Relaxed surfaces of HgPm2Se (P4/mmm)

Miller indices refer to the conventional cell with roughly a = 4.3 Å, c = 6.1 Å. A slab's termination, or an adsorbate's site, needn't be the most stable one. Unless it was free, the lattice is the bulk crystal's, which may come from another functional.

A (001) slab (3 Hg, 6 Pm and 3 Se atoms), relaxed in r2SCAN with the first 4 atoms held:
12
Lattice="4.2897 0 0 0 4.2897 0 0 0 30.8247" pbc="T T F"
Hg 0 0 13.878
Pm 2.145 2.145 13.878
Pm 0 0 16.947
Se 2.145 2.145 16.947
Hg 0 0 7.719
Pm 2.145 2.145 7.852
Pm 0 0 10.813
Se 2.145 2.145 10.832
Hg 0 0 20.017
Pm 2.145 2.145 20.013
Pm 0 0 22.992
Se 2.145 2.145 23.243

A (110) slab (5 Hg, 10 Pm and 5 Se atoms), relaxed in r2SCAN with the first 4 atoms held:
20
Lattice="6.0665 0 0 0 6.1379 0 0 0 27.613" pbc="T T F"
Hg 0 0 13.807
Pm 3.033 0 13.807
Pm 0 3.069 13.807
Se 3.033 3.069 13.807
Hg 0 0 7.636
Se 3.033 3.069 7.677
Pm 3.033 0 7.756
Pm 0 3.069 7.971
Pm 0 0 10.721
Hg 3.033 0 10.747
Se 0 3.069 10.828
Pm 3.033 3.069 10.781
Se 0 3.069 16.785
Pm 3.033 3.069 16.832
Pm 0 0 16.892
Hg 3.033 0 16.866
Pm 0 3.069 19.642
Pm 3.033 0 19.857
Se 3.033 3.069 19.936
Hg 0 0 19.977

A (210) slab (14 Hg, 28 Pm and 14 Se atoms), relaxed in r2SCAN with the first 20 atoms held:
56
Lattice="6.1379 0 0 0 19.184 0 0 0 28.9088" pbc="T T F"
Hg 0 3.837 12.536
Pm 3.069 3.837 12.536
Hg 0 13.429 12.536
Pm 3.069 13.429 12.536
Pm 0 6.714 13.495
Se 3.069 6.714 13.495
Pm 0 16.306 13.495
Se 3.069 16.306 13.495
Hg 0 0 14.454
Pm 3.069 0 14.454
Hg 0 9.592 14.454
Pm 3.069 9.592 14.454
Pm 0 2.878 15.414
Se 3.069 2.878 15.414
Pm 0 12.47 15.414
Se 3.069 12.47 15.414
Hg 0 5.755 16.373
Pm 3.069 5.755 16.373
Hg 0 15.347 16.373
Pm 3.069 15.347 16.373
Se 3.069 18.547 7.809
Pm 0 18.516 8.016
Hg 0 11.095 8.596
Hg 0 2.239 8.852
Pm 3.069 2.042 9.005
Pm 3.069 11.492 9.082
Se 3.069 14.294 9.549
Pm 0 14.16 9.612
Se 3.069 4.966 9.665
Hg 0 8.227 9.709
Pm 0 5.104 9.79
Hg 0 17.03 10.535
Pm 3.069 17.189 10.545
Pm 3.069 7.693 10.779
Pm 0 0.846 11.542
Se 3.069 0.905 11.636
Pm 0 10.571 11.616
Se 3.069 10.531 11.713
Se 3.069 8.653 17.196
Pm 0 8.612 17.293
Se 3.069 18.279 17.272
Pm 0 18.338 17.367
Pm 3.069 11.491 18.13
Pm 3.069 1.995 18.364
Hg 0 2.154 18.374
Pm 0 14.08 19.119
Hg 0 10.957 19.199
Se 3.069 14.218 19.243
Pm 0 5.024 19.296
Se 3.069 4.89 19.36
Pm 3.069 7.692 19.827
Pm 3.069 17.142 19.904
Hg 0 16.945 20.057
Hg 0 8.089 20.313
Pm 0 0.668 20.893
Se 3.069 0.637 21.1

A (111) slab (6 Hg, 12 Pm and 6 Se atoms), relaxed in r2SCAN with the first 8 atoms held:
24
Lattice="6.0665 0 0 3.0333 6.8465 0 0 0 30.4363" pbc="T T F"
Hg 3.033 4.159 13.179
Pm 6.067 4.159 13.179
Se 3.033 0.064 14.538
Pm 6.067 0.064 14.538
Pm 3.033 2.815 15.898
Hg 6.067 2.815 15.898
Se 3.033 5.566 17.258
Pm 6.067 5.566 17.258
Hg 6.067 0.129 7.563
Pm 3.033 0.237 7.906
Se 3.033 2.791 9.123
Pm 6.067 2.666 9.351
Pm 3.033 5.516 10.382
Hg 6.067 5.488 10.375
Pm 3.033 1.367 11.845
Se 6.067 1.383 11.898
Hg 3.033 1.48 18.603
Pm 6.067 1.407 18.652
Pm 3.033 4.224 19.991
Se 6.067 4.287 19.96
Pm 3.033 0.237 21.306
Hg 6.067 0.103 21.45
Pm 6.067 2.998 22.438
Se 3.033 2.829 22.683

A (104) slab (16 Hg, 32 Pm and 16 Se atoms), relaxed in r2SCAN with the first 20 atoms held:
64
Lattice="8.5793 0 0 0 18.2234 0 0 0 27.0385" pbc="T T F"
Pm 0 7.14 12.074
Pm 4.29 7.14 12.074
Hg 0 16.252 12.074
Hg 4.29 16.252 12.074
Se 2.145 5.121 12.797
Se 6.435 5.121 12.797
Pm 2.145 14.232 12.797
Pm 6.435 14.232 12.797
Pm 0 3.101 13.519
Pm 4.29 3.101 13.519
Hg 0 12.213 13.519
Hg 4.29 12.213 13.519
Se 2.145 1.081 14.242
Se 6.435 1.081 14.242
Pm 2.145 10.193 14.242
Pm 6.435 10.193 14.242
Hg 0 8.174 14.964
Hg 4.29 8.174 14.964
Pm 0 17.285 14.964
Pm 4.29 17.285 14.964
Hg 0 9.832 7.824
Pm 0 0.469 8.054
Se 2.105 16.951 8.465
Se 6.474 16.951 8.465
Pm 2.482 8.151 8.724
Pm 6.097 8.151 8.724
Hg 0 6.48 8.885
Hg 4.29 5.741 9.081
Pm 4.29 15.141 9.31
Pm 0 15.026 9.351
Se 2.181 13.101 9.834
Se 6.399 13.101 9.834
Pm 1.825 4.281 10.016
Pm 6.754 4.281 10.016
Hg 4.29 2.437 10.424
Hg 0 1.987 10.581
Pm 4.29 11.134 10.633
Pm 0 11.18 10.65
Pm 2.207 0.049 11.342
Pm 6.373 0.049 11.342
Se 2.133 9.181 11.399
Se 6.447 9.181 11.399
Se 2.157 15.244 15.639
Se 6.422 15.244 15.639
Pm 2.083 6.153 15.696
Pm 6.496 6.153 15.696
Pm 4.29 13.245 16.389
Pm 0 13.292 16.405
Hg 4.29 4.215 16.457
Hg 0 3.765 16.615
Pm 2.465 1.921 17.023
Pm 6.115 1.921 17.023
Se 2.109 11.325 17.205
Se 6.47 11.325 17.205
Pm 0 9.285 17.729
Pm 4.29 9.4 17.687
Hg 0 0.461 17.958
Hg 4.29 17.945 18.153
Pm 1.807 16.274 18.315
Pm 6.772 16.274 18.315
Se 2.185 7.474 18.574
Se 6.395 7.474 18.574
Pm 4.29 5.733 18.984
Hg 4.29 14.593 19.214

A (111) slab (12 Hg, 24 Pm and 12 Se atoms), relaxed in r2SCAN with the first 20 atoms held:
48
Lattice="6.0665 0 0 0 13.693 0 0 0 31.7959" pbc="T T F"
Pm 0 4.159 13.179
Hg 3.033 4.159 13.179
Hg 0 11.005 13.179
Pm 3.033 11.005 13.179
Pm 0 0.064 14.538
Se 3.033 0.064 14.538
Se 0 6.91 14.538
Pm 3.033 6.91 14.538
Hg 0 2.815 15.898
Pm 3.033 2.815 15.898
Pm 0 9.661 15.898
Hg 3.033 9.661 15.898
Pm 0 5.566 17.258
Se 3.033 5.566 17.258
Se 0 12.413 17.258
Pm 3.033 12.413 17.258
Pm 0 1.471 18.617
Hg 3.033 1.471 18.617
Hg 0 8.318 18.617
Pm 3.033 8.318 18.617
Hg 0 0.161 7.548
Pm 3.033 0.253 7.905
Se 3.033 2.849 9.067
Se 0 9.551 9.15
Pm 3.033 9.515 9.331
Pm 0 2.639 9.389
Pm 0 12.309 10.345
Hg 3.033 12.307 10.348
Hg 0 5.533 10.376
Pm 3.033 5.414 10.516
Pm 3.033 1.352 11.823
Se 3.033 8.2 11.823
Pm 0 8.251 11.828
Se 0 1.347 11.907
Se 3.033 11.13 19.889
Pm 3.033 4.225 19.968
Se 0 4.276 19.972
Pm 0 11.124 19.973
Pm 0 7.063 21.28
Hg 0 0.169 21.448
Hg 3.033 6.943 21.42
Pm 3.033 0.168 21.451
Pm 3.033 9.837 22.407
Pm 0 2.961 22.465
Se 3.033 2.925 22.646
Se 0 9.627 22.729
Pm 0 12.224 23.89
Hg 3.033 12.315 24.248

A (210) slab (7 Hg, 14 Pm and 7 Se atoms), relaxed in r2SCAN with the first 12 atoms held:
28
Lattice="6.1379 0 0 0 9.592 0 0 0 27.9496" pbc="T T F"
Pm 0 0.959 11.577
Se 3.069 0.959 11.577
Hg 0 3.837 12.536
Pm 3.069 3.837 12.536
Pm 0 6.714 13.495
Se 3.069 6.714 13.495
Hg 0 0 14.454
Pm 3.069 0 14.454
Pm 0 2.878 15.414
Se 3.069 2.878 15.414
Hg 0 5.755 16.373
Pm 3.069 5.755 16.373
Se 3.069 8.864 7.767
Pm 0 8.818 7.896
Hg 0 2.073 8.701
Pm 3.069 1.965 8.914
Se 3.069 4.835 9.638
Pm 0 4.89 9.675
Hg 0 7.681 10.598
Pm 3.069 7.683 10.594
Se 3.069 8.67 17.235
Pm 0 8.581 17.345
Pm 3.069 1.939 18.108
Hg 0 1.813 18.53
Pm 0 4.851 19.165
Se 3.069 4.678 19.301
Pm 3.069 7.483 19.794
Hg 0 7.81 20.321

A (101) slab (8 Hg, 16 Pm and 8 Se atoms), relaxed in r2SCAN with the first 12 atoms held:
32
Lattice="7.4883 0 0 0 8.5793 0 0 0 29.5443" pbc="T T F"
Pm 0.058 0 13.014
Pm 3.802 2.145 13.014
Pm 0.058 4.29 13.014
Pm 3.802 6.435 13.014
Hg 2.574 0 14.772
Se 6.318 2.145 14.772
Hg 2.574 4.29 14.772
Se 6.318 6.435 14.772
Pm 5.089 0 16.53
Pm 1.345 2.145 16.53
Pm 5.089 4.29 16.53
Pm 1.345 6.435 16.53
Hg 0.286 0.139 7.598
Se 3.614 6.41 7.965
Pm 6.108 6.434 9.422
Pm 6.513 2.192 9.576
Pm 2.427 4.396 9.602
Pm 2.546 8.453 9.688
Hg 5.133 0.073 11.169
Hg 5.037 4.238 11.163
Se 1.34 2.137 11.293
Se 1.212 6.426 11.25
Se 3.935 2.136 18.294
Se 3.807 6.427 18.252
Hg 0.014 4.363 18.375
Hg 0.11 8.528 18.381
Pm 2.72 0.106 19.942
Pm 2.601 4.164 19.857
Pm 6.122 6.481 19.969
Pm 6.528 2.144 20.122
Se 1.534 2.121 21.579
Hg 4.861 4.428 21.946

A (211) slab (7 Hg, 14 Pm and 7 Se atoms), relaxed in r2SCAN with the first 12 atoms held:
28
Lattice="7.4883 0 0 -2.5737 8.2373 0 0 0 27.3818" pbc="T T F"
Pm 2.516 0.733 11.402
Pm 1.229 4.852 11.402
Se 3.744 3.351 12.318
Hg 2.457 7.469 12.318
Pm 6.26 1.85 13.233
Pm 4.973 5.969 13.233
Se 1.287 0.349 14.149
Hg 0 4.468 14.149
Pm 2.516 2.967 15.064
Pm 1.229 7.086 15.064
Hg 5.031 1.466 15.98
Se 3.744 5.585 15.98
Pm 1.449 2.494 7.931
Pm -0.072 6.946 8.143
Hg 2.452 5.261 8.485
Se 3.888 1.172 8.608
Pm 3.742 7.862 9.529
Pm 4.909 3.766 9.741
Hg -0.041 2.239 10.422
Se -1.33 6.35 10.579
Pm -1.212 3.981 16.895
Pm -2.558 8.216 16.959
Hg -0.081 6.638 17.829
Se 1.305 2.548 17.875
Pm 2.518 5.194 18.487
Pm 3.806 1.041 18.621
Se 3.441 7.723 19.485
Hg 5.511 5.026 19.63

A (103) slab (7 Hg, 14 Pm and 7 Se atoms), relaxed in r2SCAN with the first 12 atoms held:
28
Lattice="4.2897 0 0 0 14.2578 0 0 0 29.3301" pbc="T T F"
Hg 0 2.642 12.357
Se 2.145 9.771 12.357
Pm 2.145 0.706 13.28
Pm 0 7.835 13.28
Se 2.145 5.899 14.203
Hg 0 13.028 14.203
Pm 0 3.963 15.127
Pm 2.145 11.092 15.127
Se 2.145 2.028 16.05
Hg 0 9.156 16.05
Pm 0 0.092 16.973
Pm 2.145 7.221 16.973
Pm 2.145 12.642 7.981
Hg 0 10.606 8.504
Pm 2.145 8.644 9.636
Pm 0 0.999 9.764
Hg 0 6.552 10.377
Se 2.145 13.546 10.691
Pm 0 11.639 11.472
Pm 2.145 4.653 11.564
Hg 0 5.303 17.828
Se 2.145 12.442 17.969
Pm 0 10.527 18.702
Pm 2.145 3.491 18.853
Se 2.145 8.725 19.816
Hg 0 1.272 19.883
Pm 0 6.668 20.551
Se 2.145 4.948 21.32

A (114) slab (8 Hg, 16 Pm and 8 Se atoms), relaxed in r2SCAN with the first 12 atoms held:
32
Lattice="6.0665 0 0 0 13.5972 0 0 0 26.4339" pbc="T T F"
Pm 0 5.477 11.848
Hg 3.033 5.477 11.848
Se 0 12.276 11.848
Pm 3.033 12.276 11.848
Hg 0 2.771 13.217
Pm 3.033 2.771 13.217
Pm 0 9.569 13.217
Se 3.033 9.569 13.217
Pm 0 0.064 14.586
Hg 3.033 0.064 14.586
Se 0 6.863 14.586
Pm 3.033 6.863 14.586
Hg 0 0.532 7.534
Pm 3.033 13.549 7.993
Hg 3.033 10.744 9.043
Pm 0 11.412 9.043
Se 0 4.059 9.176
Pm 3.033 3.858 9.28
Hg 0 8.548 10.231
Pm 0 1.391 10.531
Se 3.033 1.352 10.559
Pm 3.033 8.182 10.686
Pm 0 4.174 15.868
Se 3.033 4.228 16.01
Hg 0 10.961 15.999
Pm 3.033 10.93 16.098
Pm 0 8.267 17.116
Pm 3.033 1.534 17.178
Se 0 1.67 17.415
Hg 3.033 8.064 17.47
Pm 0 12.652 18.447
Se 3.033 12.614 18.704

A (211) slab (14 Hg, 28 Pm and 14 Se atoms), relaxed in r2SCAN with the first 20 atoms held:
56
Lattice="8.63 0 0 -4.1635 14.2951 0 0 0 28.2973" pbc="T T F"
Hg 0 2.574 12.318
Se 4.315 2.574 12.318
Se -2.082 9.722 12.318
Hg 2.233 9.722 12.318
Pm 2.132 0.621 13.233
Pm 6.447 0.621 13.233
Pm 0.05 7.769 13.233
Pm 4.365 7.769 13.233
Se 2.183 5.815 14.149
Hg 6.498 5.815 14.149
Hg 0.101 12.963 14.149
Se 4.416 12.963 14.149
Pm 0 3.862 15.064
Pm 4.315 3.862 15.064
Pm -2.082 11.009 15.064
Pm 2.233 11.009 15.064
Hg 2.132 1.908 15.98
Se 6.447 1.908 15.98
Se 0.05 9.056 15.98
Hg 4.365 9.056 15.98
Pm -2.273 12.161 7.909
Pm 2.49 12.256 8.173
Hg 0.09 10.41 8.428
Hg 6.265 3.412 8.522
Se 4.424 10.183 8.621
Se 2.182 3.013 8.794
Pm 0.036 1.265 9.525
Pm 2.18 8.457 9.624
Pm 4.245 1.295 9.749
Pm -2.005 8.492 9.761
Hg 4.401 6.453 10.372
Hg -2.047 13.593 10.44
Se 0.072 6.493 10.456
Se 2.282 13.684 10.57
Pm 2.165 4.5 11.309
Pm 0.094 11.613 11.332
Pm 6.564 4.577 11.429
Pm 4.436 11.679 11.464
Pm 4.396 14.246 16.833
Pm 6.432 7.053 16.868
Pm 4.271 0.017 16.966
Pm 2.201 7.131 16.989
Se -2.08 12.241 17.727
Se 4.294 5.138 17.842
Hg -0.035 5.178 17.926
Hg 2.249 12.332 17.857
Pm 6.371 3.139 18.536
Pm 0.121 10.335 18.548
Pm 2.185 3.173 18.674
Pm 4.329 10.365 18.773
Se 2.183 8.617 19.503
Se -0.058 1.447 19.677
Hg -1.899 8.219 19.775
Hg 4.275 1.221 19.869
Pm -2.288 13.669 20.124
Pm 2.475 13.764 20.389

A (114) slab (8 Hg, 16 Pm and 8 Se atoms), relaxed in r2SCAN with the first 16 atoms held:
32
Lattice="6.0665 0 0 0 13.5972 0 0 0 25.0647" pbc="T T F"
Hg 0 2.771 10.478
Pm 3.033 2.771 10.478
Pm 0 9.569 10.478
Se 3.033 9.569 10.478
Pm 0 0.064 11.848
Hg 3.033 0.064 11.848
Se 0 6.863 11.848
Pm 3.033 6.863 11.848
Pm 0 4.156 13.217
Se 3.033 4.156 13.217
Hg 0 10.955 13.217
Pm 3.033 10.955 13.217
Se 0 1.449 14.586
Pm 3.033 1.449 14.586
Pm 0 8.248 14.586
Hg 3.033 8.248 14.586
Hg 0 8.367 7.612
Se 3.033 1.157 7.738
Pm 3.033 8.132 7.929
Pm 0 1.164 7.962
Hg 3.033 5.404 8.984
Se 0 12.191 9.061
Pm 0 5.67 9.211
Pm 3.033 12.237 9.197
Pm 3.033 5.348 15.854
Pm 0 12.379 15.867
Se 3.033 12.425 16.004
Hg 0 5.615 16.08
Pm 0 2.886 17.136
Pm 3.033 9.854 17.102
Se 0 9.861 17.326
Hg 3.033 2.652 17.452

A (212) slab (14 Hg, 28 Pm and 14 Se atoms), relaxed in r2SCAN with the first 20 atoms held:
56
Lattice="10.5489 0 0 3.4062 13.1637 0 0 0 26.8671" pbc="T T F"
Pm 1.786 3.699 11.807
Hg 7.06 3.699 11.807
Hg 3.489 10.28 11.807
Pm 8.763 10.28 11.807
Se 3.53 6.043 12.62
Pm 8.804 6.043 12.62
Pm 5.233 12.625 12.62
Se 10.508 12.625 12.62
Hg 3.571 1.805 13.434
Pm 8.846 1.805 13.434
Pm 5.274 8.387 13.434
Hg 10.549 8.387 13.434
Pm 5.316 4.15 14.247
Se 10.59 4.15 14.247
Se 7.019 10.732 14.247
Pm 12.293 10.732 14.247
Pm 1.786 6.494 15.06
Hg 7.06 6.494 15.06
Hg 3.489 13.076 15.06
Pm 8.763 13.076 15.06
Se 3.613 11.916 7.941
Pm 1.729 4.725 7.982
Hg 3.618 7.241 8.381
Hg 9.636 13.11 8.529
Pm 1.732 0.974 8.84
Pm 8.759 7.734 8.878
Pm 5.107 9.905 9.346
Se 3.659 3.23 9.377
Se 10.53 9.809 9.421
Pm 8.939 3.006 9.45
Hg 10.37 5.546 10.02
Hg 7.098 12.157 10.054
Pm 12.265 12.093 10.151
Pm 5.223 5.607 10.357
Pm 12.282 7.879 10.922
Se 6.945 7.999 11.011
Se 10.572 1.288 11.092
Pm 5.353 1.389 11.06
Pm 1.79 2.222 15.807
Se 7.12 2.323 15.775
Se 3.604 8.776 15.856
Pm 8.815 8.895 15.945
Pm 5.326 11.168 16.51
Pm 8.833 4.681 16.716
Hg 3.451 4.618 16.813
Hg 10.727 11.229 16.847
Pm 8.753 0.605 17.417
Se 10.568 6.966 17.446
Se 3.484 0.381 17.49
Pm 5.442 6.87 17.522
Pm 5.411 2.637 18.027
Pm 12.339 9.04 17.989
Hg 11.462 3.665 18.338
Hg 6.931 9.534 18.486
Se 6.935 4.859 18.926
Pm 8.82 12.049 18.885

A (203) slab (14 Hg, 28 Pm and 14 Se atoms), relaxed in r2SCAN:
56
Lattice="8.5793 0 0 0 17.785 0 0 0 25.843" pbc="T T F"
Se 2.182 10.813 7.886
Pm 0.014 1.816 8.155
Hg 4.829 14.671 8.405
Hg 8.027 14.72 8.429
Pm 1.983 6.15 8.568
Pm 6.564 6.202 8.565
Se 2.112 0.438 9.291
Se 6.468 0.477 9.299
Pm 0.153 9.396 9.342
Pm 4.152 9.362 9.369
Pm 2.144 13.152 9.599
Hg 8.548 4.299 9.691
Hg 4.283 4.486 9.661
Pm 6.434 12.996 10.392
Pm 4.302 16.814 10.716
Se 2.143 7.873 10.846
Se 6.437 7.97 10.778
Pm 8.577 16.778 10.848
Pm 2.144 2.704 11.326
Pm 6.427 2.722 11.36
Hg 0.275 11.632 11.419
Hg 4.012 11.624 11.426
Se 2.164 15.254 12.122
Pm 4.336 6.303 12.196
Pm 8.532 6.287 12.158
Se 6.415 15.296 12.238
Pm 6.434 10.21 12.753
Hg 4.283 1.105 12.887
Hg 8.572 1.16 12.956
Pm 2.144 9.841 13.091
Se 2.125 4.754 13.605
Pm 0.046 13.748 13.647
Se 6.454 4.796 13.721
Pm 4.242 13.763 13.685
Hg 4.565 8.418 14.424
Hg 8.302 8.426 14.417
Pm 2.138 17.329 14.483
Pm 6.434 17.346 14.517
Pm 4.288 3.272 14.995
Se 6.432 12.178 14.997
Pm 0.012 3.236 15.127
Se 2.147 12.08 15.065
Pm 2.144 7.054 15.452
Pm 6.433 6.898 16.244
Hg 8.572 15.564 16.183
Hg 4.258 15.751 16.152
Se 2.179 1.788 16.544
Pm 4.442 10.654 16.501
Pm 8.441 10.688 16.474
Se 6.401 1.827 16.552
Pm 2.275 13.849 17.278
Pm 6.273 13.901 17.275
Hg 3.737 5.33 17.415
Hg 0.539 5.379 17.438
Pm 4.303 0.449 17.688
Se 6.471 9.237 17.957

A (102) slab (6 Hg, 12 Pm and 6 Se atoms), relaxed in r2SCAN with the first 10 atoms held:
24
Lattice="4.2897 0 0 0 10.5489 0 0 0 30.4557" pbc="T T F"
Se 2.145 3.613 12.732
Pm 2.145 8.887 12.732
Pm 0 1.868 13.98
Hg 0 7.143 13.98
Se 2.145 0.124 15.228
Pm 2.145 5.398 15.228
Hg 0 3.654 16.476
Pm 0 8.928 16.476
Pm 2.145 1.91 17.724
Se 2.145 7.184 17.724
Se 2.145 10.425 8.024
Hg 0 3.726 8.832
Pm 0 8.865 9.09
Pm 2.145 1.71 10.209
Se 2.145 7.037 10.228
Hg 0 0.109 11.548
Pm 0 5.351 11.537
Pm 0 5.504 18.93
Hg 0 0.097 19.145
Se 2.145 3.764 20.03
Pm 2.145 8.761 20.201
Pm 0 2.263 21.262
Hg 0 7.034 21.697
Pm 2.145 5.113 22.557

A (201) slab (14 Hg, 28 Pm and 14 Se atoms), relaxed in r2SCAN:
56
Lattice="8.5793 0 0 0 13.0037 0 0 0 29.6534" pbc="T T F"
Se 2.067 9.534 7.974
Pm 0.138 2.697 8.275
Hg 3.675 5.85 8.552
Hg 0.279 5.743 8.66
Pm 2.001 12.252 8.926
Pm 6.698 12.583 8.929
Se 6.378 2.278 9.772
Pm 4.128 8.724 9.845
Se 2.247 2.122 9.941
Pm 0.171 8.634 9.915
Pm 6.375 5.209 10.487
Hg 4.415 11.653 10.538
Pm 2.112 4.943 11.027
Hg 8.559 11.479 10.986
Se 6.387 7.99 11.692
Se 2.192 7.928 11.843
Pm 4.372 1.446 11.869
Pm 8.555 1.413 11.932
Hg 8.281 4.386 12.719
Hg 4.541 4.379 12.752
Pm 2.375 10.928 12.813
Pm 6.248 10.879 12.816
Se 2.191 0.784 13.833
Pm 4.359 7.253 13.812
Pm 8.529 7.282 13.753
Se 6.425 0.753 13.928
Pm 2.145 3.752 14.639
Hg 0.019 10.253 14.614
Pm 6.435 3.592 15.015
Hg 4.308 10.094 15.039
Se 2.135 6.59 15.725
Pm 0.07 0.09 15.841
Se 6.481 6.559 15.82
Pm 4.239 0.062 15.901
Pm 6.665 9.419 16.84
Pm 1.958 9.468 16.838
Hg 0.252 2.965 16.901
Hg 3.992 2.957 16.934
Pm 4.266 5.93 17.721
Pm 0.082 5.898 17.784
Se 6.482 12.419 17.81
Se 2.097 12.357 17.961
Pm 6.401 2.4 18.626
Hg 4.269 8.868 18.667
Hg 0.126 8.694 19.115
Pm 2.086 2.134 19.167
Se 6.536 5.222 19.712
Pm 4.461 11.713 19.738
Pm 8.418 11.623 19.808
Se 2.089 5.065 19.882
Pm 2.409 7.764 20.724
Pm 6.29 8.095 20.727
Hg 4.569 1.6 20.993
Hg 7.965 1.494 21.102
Pm 4.427 4.647 21.379
Se 6.357 10.813 21.679

A (101) slab (4 Hg, 8 Pm and 4 Se atoms), relaxed in r2SCAN with the first 6 atoms held:
16
Lattice="4.2897 0 0 0 7.4883 0 0 0 29.5443" pbc="T T F"
Pm 0 0.058 13.014
Pm 2.145 3.802 13.014
Hg 0 2.574 14.772
Se 2.145 6.318 14.772
Pm 2.145 1.345 16.53
Pm 0 5.089 16.53
Hg 0 0.256 7.574
Pm 2.145 6.468 9.526
Pm 0 2.423 9.78
Hg 0 5.082 11.105
Se 2.145 1.289 11.341
Hg 0 0.068 18.279
Se 2.145 3.899 18.338
Pm 2.145 6.481 20.042
Pm 0 2.557 20.051
Se 2.145 1.42 21.55

A (113) slab (14 Hg, 28 Pm and 14 Se atoms), relaxed in r2SCAN with the first 20 atoms held:
56
Lattice="6.0665 0 0 0 21.9526 0 0 0 27.3533" pbc="T T F"
Pm 0 10.178 11.98
Se 3.033 10.178 11.98
Se 0 21.154 11.98
Pm 3.033 21.154 11.98
Hg 0 3.432 12.829
Pm 3.033 3.432 12.829
Pm 0 14.409 12.829
Hg 3.033 14.409 12.829
Se 0 7.663 13.677
Pm 3.033 7.663 13.677
Pm 0 18.639 13.677
Se 3.033 18.639 13.677
Pm 0 0.918 14.525
Hg 3.033 0.918 14.525
Hg 0 11.894 14.525
Pm 3.033 11.894 14.525
Pm 0 5.148 15.373
Se 3.033 5.148 15.373
Se 0 16.125 15.373
Pm 3.033 16.125 15.373
Hg 0 0.403 7.504
Pm 3.033 21.933 7.982
Se 0 4.174 8.602
Se 3.033 14.98 8.598
Pm 3.033 3.976 8.746
Pm 0 15.021 8.838
Hg 0 8.749 9.239
Hg 3.033 19.294 9.325
Pm 0 19.835 9.393
Pm 3.033 8.469 9.647
Se 0 12.611 10.248
Pm 0 1.731 10.317
Se 3.033 1.684 10.364
Pm 3.033 12.676 10.373
Hg 0 17.157 10.936
Pm 0 6.029 11
Hg 3.033 5.906 11.067
Pm 3.033 16.819 11.107
Pm 3.033 20.459 16.246
Hg 3.033 9.421 16.286
Pm 0 9.297 16.353
Hg 0 20.122 16.417
Pm 3.033 2.65 16.98
Pm 0 13.595 17.036
Se 3.033 13.642 16.99
Se 0 2.715 17.106
Pm 3.033 6.857 17.706
Pm 0 17.444 17.96
Hg 3.033 17.985 18.029
Hg 0 6.577 18.115
Pm 0 0.305 18.515
Pm 3.033 11.35 18.608
Se 3.033 0.346 18.756
Se 0 11.152 18.751
Pm 3.033 15.346 19.371
Hg 0 14.923 19.849

A (101) slab (4 Hg, 8 Pm and 4 Se atoms), relaxed in r2SCAN with the first 8 atoms held:
16
Lattice="4.2897 0 0 0 7.4883 0 0 0 27.7863" pbc="T T F"
Pm 0 0.058 11.256
Pm 2.145 3.802 11.256
Hg 0 2.574 13.014
Se 2.145 6.318 13.014
Pm 2.145 1.345 14.772
Pm 0 5.089 14.772
Hg 0 0.116 16.53
Se 2.145 3.861 16.53
Pm 2.145 6.646 7.741
Pm 0 2.356 8.042
Hg 0 5.126 9.225
Se 2.145 1.308 9.662
Pm 0 2.566 18.324
Pm 2.145 6.485 18.276
Se 2.145 1.384 19.817
Hg 0 5.13 20.318

A (212) slab (7 Hg, 14 Pm and 7 Se atoms), relaxed in r2SCAN with the first 10 atoms held:
28
Lattice="7.4883 0 0 -2.4573 9.2719 0 0 0 26.8671" pbc="T T F"
Hg 2.574 2.667 11.807
Pm 5.089 7.303 11.807
Se 6.318 0.682 12.62
Pm 1.345 5.318 12.62
Pm 5.089 3.333 13.434
Hg 0.116 7.969 13.434
Pm 1.345 1.349 14.247
Se 3.861 5.985 14.247
Hg 0.116 4 15.06
Pm 2.632 8.636 15.06
Pm 4.085 7.865 7.988
Hg 5.303 1.443 8.343
Pm -0.201 6.026 8.855
Pm 4.024 4.089 9.444
Se -1.113 8.719 9.395
Hg 2.493 6.563 10.029
Pm 0.033 1.959 10.356
Pm 3.874 0.019 10.92
Se -1.157 4.624 11.124
Se 3.948 2.061 15.915
Pm -1.076 6.597 15.863
Pm 2.575 4.677 16.73
Hg -2.365 9.263 16.702
Se 1.351 7.302 17.434
Pm 6.541 2.745 17.482
Pm 2.705 0.673 18.031
Hg 4.57 6.693 18.278
Se 1.49 3.081 18.941

A (113) slab (7 Hg, 14 Pm and 7 Se atoms), relaxed in r2SCAN with the first 12 atoms held:
28
Lattice="6.0665 0 0 3.0333 10.9763 0 0 0 26.5052" pbc="T T F"
Hg 3.033 5.947 11.132
Pm 6.067 5.947 11.132
Se 3.033 10.178 11.98
Pm 6.067 10.178 11.98
Pm 3.033 3.432 12.829
Hg 6.067 3.432 12.829
Pm 3.033 7.663 13.677
Se 6.067 7.663 13.677
Hg 3.033 0.918 14.525
Pm 6.067 0.918 14.525
Se 3.033 5.148 15.373
Pm 6.067 5.148 15.373
Hg 6.067 0.194 7.582
Pm 6.067 10.958 7.921
Se 6.067 4.145 8.638
Pm 3.033 4.046 8.777
Hg 6.067 8.39 9.321
Pm 3.033 8.71 9.486
Se 3.033 1.684 10.317
Pm 6.067 1.727 10.317
Pm 6.067 9.315 16.347
Hg 3.033 9.385 16.276
Pm 3.033 2.645 16.982
Se 6.067 2.722 17.101
Pm 3.033 6.849 17.715
Hg 6.067 6.61 18.108
Pm 6.067 0.336 18.527
Se 3.033 0.31 18.759
